Relaxed structures from a DFT study of an adatom of F on the S face on free-standing monolayer MoSSe (Janus 2H)

They can include metastable forms and reference structures, such as a clean host or a free molecule. Learned potentials proposed many of the starting structures, and made any amorphous part.

A slab (FMo36S36Se36, net moment 1 μB), relaxed in rev-vdW-DF2:
109
Lattice="19.416 0 0 -9.708 16.8147 0 0 0 19" pbc="T T F"
Se 0.002 1.865 7.01
Se 3.237 1.866 7.004
Se 6.474 1.867 6.999
Se 9.71 1.867 6.999
Se 12.947 1.867 7.004
Se 16.182 1.863 7.01
Se -1.615 4.666 7.005
Se 1.62 4.668 7.003
Se 4.856 4.669 7
Se 8.092 4.67 6.999
Se 11.328 4.669 6.999
Se 14.565 4.669 7.001
Se -3.232 7.471 7
Se 0.003 7.47 7.001
Se 3.239 7.472 7.001
Se 6.474 7.472 7
Se 9.71 7.472 6.999
Se 12.947 7.472 6.999
Se -4.851 10.274 6.999
Se -1.614 10.274 7
Se 1.622 10.274 7.001
Se 4.857 10.275 7.003
Se 8.092 10.276 7.004
Se 11.33 10.274 7
Se -6.47 13.077 7.002
Se -3.233 13.076 6.999
Se 0.004 13.076 7
Se 3.242 13.078 7.005
Se 6.476 13.078 7.01
Se 9.71 13.077 7.006
Se -8.088 15.879 7.006
Se -4.851 15.878 7
Se -1.615 15.879 6.999
Se 1.621 15.879 7.001
Se 4.859 15.881 7.01
Se 8.094 15.878 6.996
Mo 9.709 -0.001 8.706
Mo 12.939 0 8.712
Mo -1.616 2.801 8.716
Mo 1.623 2.803 8.713
Mo 4.857 2.801 8.707
Mo 8.092 2.801 8.705
Mo 11.327 2.802 8.707
Mo 14.56 2.807 8.712
Mo -3.234 5.604 8.709
Mo 0.003 5.604 8.71
Mo 3.239 5.603 8.708
Mo 6.475 5.603 8.706
Mo 9.71 5.604 8.705
Mo 12.946 5.604 8.706
Mo -4.851 8.406 8.706
Mo -1.615 8.406 8.707
Mo 1.621 8.406 8.708
Mo 4.857 8.405 8.708
Mo 8.093 8.405 8.708
Mo 11.329 8.405 8.706
Mo -6.468 11.207 8.707
Mo -3.233 11.208 8.706
Mo 0.003 11.208 8.707
Mo 3.239 11.208 8.71
Mo 6.474 11.205 8.714
Mo 9.714 11.203 8.711
Mo -8.085 14.009 8.712
Mo -4.85 14.01 8.707
Mo -1.615 14.011 8.706
Mo 1.62 14.011 8.709
Mo 4.856 14.011 8.716
Mo 8.097 14.013 8.72
Mo -9.706 16.808 8.72
Mo -6.463 16.813 8.711
Mo -3.232 16.813 8.706
Mo 6.477 16.812 8.719
S 3.243 1.867 10.244
S 6.476 1.867 10.24
S 9.709 1.867 10.24
S 12.941 1.87 10.244
S -1.616 4.672 10.245
S 1.622 4.673 10.245
S 4.858 4.67 10.241
S 8.093 4.669 10.239
S 11.327 4.671 10.24
S 14.562 4.675 10.244
S -3.233 7.473 10.241
S 0.003 7.473 10.242
S 3.239 7.471 10.242
S 6.475 7.47 10.241
S 9.711 7.471 10.24
S 12.947 7.472 10.24
S -4.85 10.273 10.24
S -1.615 10.274 10.241
S 1.62 10.274 10.242
S 4.854 10.271 10.245
S 8.094 10.27 10.245
S 11.333 10.27 10.243
S -6.466 13.075 10.243
S -3.232 13.076 10.24
S 0.002 13.076 10.241
S 3.236 13.075 10.246
S 9.72 13.065 10.248
S -8.073 15.877 10.248
S -4.846 15.877 10.242
S -1.616 15.879 10.24
S 1.614 15.879 10.244
S 8.111 15.868 10.199
S 0.006 1.875 10.251
S 16.176 1.879 10.25
S 6.469 13.069 10.251
S 4.842 15.879 10.251
F 8.414 15.695 12.004

A slab (FMo36S36Se36, charge -1), relaxed in rev-vdW-DF2:
109
Lattice="19.416 0 0 -9.708 16.8147 0 0 0 19" pbc="T T F"
Se 0 1.869 7.043
Se 3.232 1.87 7.04
Se 6.47 1.867 7.047
Se 12.946 1.868 7.048
Se 16.184 1.871 7.041
Se 4.851 4.673 7.05
Se 9.708 7.476 7.049
Se 8.086 10.279 7.042
Se 11.329 10.278 7.042
Se -6.472 13.078 7.044
Se 6.472 13.078 7.044
Se 9.708 13.084 7.033
Se -8.096 15.877 7.031
Se -4.855 15.875 7.04
Se -1.618 15.877 7.05
Se 1.618 15.877 7.05
Se 4.855 15.876 7.041
Se 8.096 15.877 7.033
Se 9.708 1.867 7.05
Se -1.616 4.671 7.052
Se 1.616 4.671 7.051
Se 8.089 4.672 7.051
Se 11.327 4.672 7.051
Se 14.564 4.673 7.05
Se -3.234 7.475 7.055
Se 0 7.474 7.056
Se 3.234 7.475 7.054
Se 6.469 7.475 7.051
Se 12.946 7.475 7.051
Se -4.853 10.277 7.053
Se -1.617 10.275 7.056
Se 1.617 10.275 7.056
Se 4.853 10.278 7.053
Se -3.237 13.075 7.052
Se 0 13.076 7.054
Se 3.237 13.076 7.053
Mo 9.707 11.222 8.736
Mo 8.1 14.018 8.75
Mo 11.316 14.018 8.749
Mo -6.482 16.809 8.734
Mo 6.482 16.81 8.736
Mo 9.709 16.804 8.748
Mo -1.616 2.8 8.753
Mo 1.616 2.8 8.753
Mo 4.851 2.801 8.75
Mo 8.089 2.802 8.754
Mo 11.327 2.802 8.755
Mo 14.566 2.802 8.751
Mo -3.234 5.605 8.758
Mo 0 5.606 8.759
Mo 3.234 5.605 8.758
Mo 6.47 5.606 8.756
Mo 9.708 5.606 8.755
Mo 12.946 5.606 8.757
Mo -4.853 8.409 8.759
Mo -1.617 8.408 8.762
Mo 1.617 8.408 8.762
Mo 4.853 8.409 8.759
Mo 8.089 8.411 8.752
Mo 11.326 8.411 8.752
Mo -6.474 11.212 8.754
Mo -3.236 11.209 8.76
Mo 0 11.209 8.762
Mo 3.236 11.21 8.76
Mo 6.473 11.213 8.754
Mo -4.857 14.011 8.753
Mo -1.619 14.011 8.758
Mo 1.619 14.011 8.758
Mo 4.857 14.013 8.754
Mo -3.239 16.812 8.75
Mo 0 16.812 8.756
Mo 3.239 16.813 8.751
S 0 1.856 10.285
S 3.229 1.855 10.281
S 6.467 1.865 10.284
S 9.708 1.867 10.287
S 12.949 1.866 10.285
S 16.187 1.856 10.282
S -1.617 4.666 10.29
S 1.617 4.666 10.29
S 4.852 4.667 10.288
S 8.089 4.671 10.288
S 11.327 4.671 10.288
S 14.564 4.667 10.289
S -3.237 7.473 10.293
S 0 7.472 10.296
S 3.237 7.472 10.293
S 6.474 7.477 10.29
S 9.708 7.479 10.285
S 12.942 7.477 10.29
S -4.858 10.279 10.291
S -1.619 10.276 10.296
S 1.619 10.276 10.296
S 4.858 10.279 10.291
S 8.098 10.289 10.284
S 11.317 10.289 10.283
S -6.483 13.084 10.285
S -3.241 13.08 10.29
S 0 13.079 10.293
S 3.241 13.08 10.291
S 6.483 13.085 10.285
S 9.709 13.106 10.297
S -8.111 15.869 10.294
S -4.869 15.881 10.282
S -1.622 15.881 10.288
S 1.622 15.881 10.289
S 4.869 15.882 10.283
S 8.112 15.869 10.295
F 9.709 14.949 11.969
